Relaxed structures from a DFT study of F2 adsorbed on bare Ru(0001)

They can include metastable forms and reference structures, such as a clean host or a free molecule. Learned potentials proposed many of the starting structures, and made any amorphous part.

A slab (F2Ru64), relaxed in r2SCAN+rVV10 with the first 32 atoms held:
66
Lattice="10.788 0 0 -5.394 9.3427 0 0 0 23" pbc="T T F"
Ru 0 1.557 5
Ru 2.697 1.557 5
Ru 5.394 1.557 5
Ru 8.091 1.557 5
Ru -1.349 3.893 5
Ru 1.349 3.893 5
Ru 4.045 3.893 5
Ru 6.743 3.893 5
Ru -2.697 6.229 5
Ru 0 6.229 5
Ru 2.697 6.229 5
Ru 5.394 6.229 5
Ru -4.045 8.564 5
Ru -1.349 8.564 5
Ru 1.349 8.564 5
Ru 4.045 8.564 5
Ru 1.349 0.779 7.126
Ru 4.045 0.779 7.126
Ru 6.743 0.779 7.126
Ru 9.44 0.779 7.126
Ru 0 3.114 7.126
Ru 2.697 3.114 7.126
Ru 5.394 3.114 7.126
Ru 8.091 3.114 7.126
Ru -1.349 5.45 7.126
Ru 1.349 5.45 7.126
Ru 4.045 5.45 7.126
Ru 6.743 5.45 7.126
Ru -2.697 7.786 7.126
Ru 0 7.786 7.126
Ru 2.697 7.786 7.126
Ru 5.394 7.786 7.126
Ru 2.712 1.56 9.232
Ru 1.357 3.888 9.234
Ru 0.005 6.222 9.248
Ru 2.708 6.221 9.245
Ru 5.4 6.221 9.247
Ru -4.043 8.55 9.247
Ru -1.336 8.558 9.236
Ru 1.355 8.562 9.245
Ru 4.057 8.56 9.249
Ru 8.101 1.547 9.252
Ru -0.003 1.556 9.261
Ru 5.404 1.555 9.262
Ru -1.342 3.885 9.257
Ru 4.058 3.885 9.255
Ru 6.751 3.887 9.254
Ru -2.687 6.22 9.265
Ru 1.358 0.74 11.273
Ru 4.042 0.749 11.299
Ru 6.754 0.775 11.299
Ru 9.416 0.755 11.297
Ru 0.037 3.122 11.319
Ru 2.662 3.133 11.309
Ru 5.415 3.12 11.296
Ru 8.086 3.109 11.297
Ru -1.347 5.444 11.295
Ru 6.743 5.431 11.297
Ru 1.354 5.485 11.284
Ru 4.054 5.454 11.294
Ru -2.681 7.788 11.3
Ru 0.028 7.774 11.288
Ru 2.7 7.789 11.295
Ru 5.364 7.752 11.292
F 2.733 0.007 12.924
F 1.366 2.885 12.995

A slab (F2Ru64), relaxed in r2SCAN+rVV10 with the first 32 atoms held:
66
Lattice="10.788 0 0 -5.394 9.3427 0 0 0 23" pbc="T T F"
Ru 0 1.56 5
Ru 2.7 1.56 5
Ru 5.39 1.56 5
Ru 8.09 1.56 5
Ru -1.35 3.89 5
Ru 1.35 3.89 5
Ru 4.04 3.89 5
Ru 6.74 3.89 5
Ru -2.7 6.23 5
Ru 0 6.23 5
Ru 2.7 6.23 5
Ru 5.39 6.23 5
Ru -4.04 8.56 5
Ru -1.35 8.56 5
Ru 1.35 8.56 5
Ru 4.04 8.56 5
Ru 1.35 0.78 7.13
Ru 4.04 0.78 7.13
Ru 6.74 0.78 7.13
Ru 9.44 0.78 7.13
Ru 0 3.11 7.13
Ru 2.7 3.11 7.13
Ru 5.39 3.11 7.13
Ru 8.09 3.11 7.13
Ru -1.35 5.45 7.13
Ru 1.35 5.45 7.13
Ru 4.04 5.45 7.13
Ru 6.74 5.45 7.13
Ru -2.7 7.79 7.13
Ru 0 7.79 7.13
Ru 2.7 7.79 7.13
Ru 5.39 7.79 7.13
Ru 5.401 1.553 9.245
Ru -1.349 3.886 9.241
Ru 1.364 3.885 9.24
Ru 0.005 6.232 9.24
Ru 0.007 1.548 9.265
Ru 2.704 1.553 9.259
Ru 8.099 1.551 9.258
Ru 4.052 3.89 9.252
Ru 6.75 3.888 9.25
Ru -2.695 6.224 9.259
Ru 2.708 6.226 9.264
Ru 5.401 6.219 9.256
Ru -4.037 8.559 9.26
Ru -1.336 8.556 9.251
Ru 1.352 8.558 9.251
Ru 4.052 8.561 9.259
Ru 1.356 0.766 11.298
Ru 4.032 0.796 11.293
Ru 6.763 0.799 11.293
Ru 9.441 0.766 11.299
Ru 0.004 3.127 11.299
Ru 2.73 3.099 11.297
Ru 5.395 3.116 11.302
Ru 8.064 3.095 11.297
Ru -1.337 5.413 11.294
Ru 1.343 5.416 11.289
Ru 4.062 5.445 11.302
Ru 6.733 5.444 11.3
Ru -2.723 7.797 11.295
Ru 0.005 7.8 11.315
Ru 2.731 7.801 11.296
Ru 5.398 7.779 11.306
F -0.018 4.681 12.919
F 0.023 7.804 13.241

A slab (F2Ru64), relaxed in rev-vdW-DF2 with the first 32 atoms held:
66
Lattice="10.8452 0 0 -5.4226 9.3922 0 0 0 23.1219" pbc="T T F"
Ru 0 1.565 5.027
Ru 2.711 1.565 5.027
Ru 5.423 1.565 5.027
Ru 8.134 1.565 5.027
Ru -1.356 3.914 5.027
Ru 1.356 3.914 5.027
Ru 4.066 3.914 5.027
Ru 6.779 3.914 5.027
Ru -2.711 6.262 5.027
Ru 0 6.262 5.027
Ru 2.711 6.262 5.027
Ru 5.423 6.262 5.027
Ru -4.066 8.609 5.027
Ru -1.356 8.609 5.027
Ru 1.356 8.609 5.027
Ru 4.066 8.609 5.027
Ru 1.356 0.783 7.164
Ru 4.066 0.783 7.164
Ru 6.779 0.783 7.164
Ru 9.49 0.783 7.164
Ru 0 3.131 7.164
Ru 2.711 3.131 7.164
Ru 5.423 3.131 7.164
Ru 8.134 3.131 7.164
Ru -1.356 5.479 7.164
Ru 1.356 5.479 7.164
Ru 4.066 5.479 7.164
Ru 6.779 5.479 7.164
Ru -2.711 7.827 7.164
Ru 0 7.827 7.164
Ru 2.711 7.827 7.164
Ru 5.423 7.827 7.164
Ru 0.007 1.558 9.313
Ru 2.717 1.561 9.294
Ru 5.427 1.563 9.296
Ru 8.147 1.563 9.297
Ru -1.357 3.908 9.286
Ru 1.366 3.907 9.284
Ru 4.074 3.911 9.294
Ru 6.786 3.907 9.311
Ru -2.703 6.257 9.298
Ru 0.004 6.266 9.286
Ru 2.721 6.259 9.312
Ru 5.424 6.252 9.29
Ru -4.058 8.614 9.29
Ru -1.347 8.606 9.312
Ru 1.364 8.6 9.297
Ru 4.069 8.608 9.311
Ru 1.369 0.805 11.353
Ru 4.077 0.791 11.358
Ru 6.781 0.781 11.359
Ru 9.483 0.78 11.357
Ru 0.004 3.137 11.358
Ru 2.738 3.115 11.352
Ru 5.421 3.118 11.358
Ru 8.114 3.097 11.354
Ru -1.318 5.457 11.352
Ru 1.352 5.472 11.358
Ru 4.054 5.456 11.353
Ru 6.773 5.487 11.358
Ru -2.721 7.828 11.358
Ru 2.71 7.834 11.357
Ru 5.438 7.818 11.363
Ru 0.019 7.861 11.354
F -0.045 4.722 13.008
F 6.767 7.051 13.006

A slab (F2Ru64), relaxed in vdW-DF2 with the first 32 atoms held:
66
Lattice="11.1785 0 0 -5.5893 9.6809 0 0 0 23.8326" pbc="T T F"
Ru 0 1.613 5.181
Ru 2.795 1.613 5.181
Ru 5.589 1.613 5.181
Ru 8.384 1.613 5.181
Ru -1.398 4.034 5.181
Ru 1.398 4.034 5.181
Ru 4.191 4.034 5.181
Ru 6.987 4.034 5.181
Ru -2.795 6.455 5.181
Ru 0 6.455 5.181
Ru 2.795 6.455 5.181
Ru 5.589 6.455 5.181
Ru -4.191 8.874 5.181
Ru -1.398 8.874 5.181
Ru 1.398 8.874 5.181
Ru 4.191 8.874 5.181
Ru 1.398 0.807 7.384
Ru 4.191 0.807 7.384
Ru 6.987 0.807 7.384
Ru 9.782 0.807 7.384
Ru 0 3.227 7.384
Ru 2.795 3.227 7.384
Ru 5.589 3.227 7.384
Ru 8.384 3.227 7.384
Ru -1.398 5.647 7.384
Ru 1.398 5.647 7.384
Ru 4.191 5.647 7.384
Ru 6.987 5.647 7.384
Ru -2.795 8.068 7.384
Ru 0 8.068 7.384
Ru 2.795 8.068 7.384
Ru 5.589 8.068 7.384
Ru 0.007 1.607 9.601
Ru 2.799 1.609 9.579
Ru 5.593 1.612 9.58
Ru 8.396 1.613 9.582
Ru -1.4 4.028 9.571
Ru 1.408 4.028 9.569
Ru 4.198 4.032 9.579
Ru 6.994 4.029 9.599
Ru -2.787 6.45 9.586
Ru 5.589 6.444 9.575
Ru 0.003 6.46 9.571
Ru 2.803 6.452 9.601
Ru -4.183 8.879 9.575
Ru -1.39 8.871 9.599
Ru 1.404 8.864 9.582
Ru 4.194 8.873 9.598
Ru 1.411 0.834 11.7
Ru 4.202 0.816 11.704
Ru 6.989 0.806 11.703
Ru 9.774 0.804 11.704
Ru 0.004 3.225 11.704
Ru 2.824 3.21 11.697
Ru 5.587 3.214 11.704
Ru 8.359 3.191 11.701
Ru -1.363 5.627 11.698
Ru 1.401 5.645 11.704
Ru 4.175 5.622 11.7
Ru 6.98 5.646 11.705
Ru -2.797 8.074 11.705
Ru 0.019 8.107 11.701
Ru 2.793 8.075 11.704
Ru 5.596 8.063 11.709
F -0.05 4.87 13.394
F 6.973 7.269 13.391

A slab (F2Ru64), relaxed in RPBE with the first 32 atoms held:
66
Lattice="10.939 0 0 -5.4695 9.4735 0 0 0 23.322" pbc="T T F"
Ru 0 1.579 5.07
Ru 2.735 1.579 5.07
Ru 5.47 1.579 5.07
Ru 8.204 1.579 5.07
Ru -1.368 3.947 5.07
Ru 1.368 3.947 5.07
Ru 4.102 3.947 5.07
Ru 6.837 3.947 5.07
Ru -2.735 6.316 5.07
Ru 0 6.316 5.07
Ru 2.735 6.316 5.07
Ru 5.469 6.316 5.07
Ru -4.102 8.684 5.07
Ru -1.368 8.684 5.07
Ru 1.368 8.684 5.07
Ru 4.102 8.684 5.07
Ru 1.368 0.79 7.226
Ru 4.102 0.79 7.226
Ru 6.837 0.79 7.226
Ru 9.572 0.79 7.226
Ru 0 3.158 7.226
Ru 2.735 3.158 7.226
Ru 5.469 3.158 7.226
Ru 8.204 3.158 7.226
Ru -1.368 5.526 7.226
Ru 1.368 5.526 7.226
Ru 4.102 5.526 7.226
Ru 6.837 5.526 7.226
Ru -2.735 7.895 7.226
Ru 0 7.895 7.226
Ru 2.735 7.895 7.226
Ru 5.47 7.895 7.226
Ru 0.007 1.572 9.393
Ru 2.741 1.575 9.374
Ru 5.474 1.577 9.375
Ru 8.217 1.577 9.377
Ru -1.368 3.941 9.366
Ru 1.378 3.941 9.363
Ru 4.109 3.945 9.374
Ru 6.844 3.941 9.392
Ru -2.726 6.311 9.38
Ru 0.005 6.32 9.366
Ru 2.744 6.313 9.393
Ru 5.471 6.305 9.37
Ru -4.092 8.688 9.37
Ru -1.358 8.681 9.393
Ru 1.376 8.675 9.377
Ru 4.105 8.682 9.392
Ru 1.382 0.811 11.445
Ru 4.113 0.8 11.45
Ru 6.839 0.788 11.45
Ru 9.562 0.787 11.45
Ru 2.76 3.143 11.443
Ru 5.466 3.143 11.45
Ru 8.185 3.122 11.446
Ru 0.004 3.167 11.449
Ru -1.327 5.503 11.442
Ru 1.362 5.519 11.449
Ru 4.09 5.503 11.445
Ru 6.829 5.537 11.449
Ru -2.748 7.896 11.449
Ru 0.021 7.93 11.446
Ru 2.732 7.904 11.45
Ru 5.487 7.884 11.454
F -0.061 4.773 13.149
F 6.818 7.117 13.147
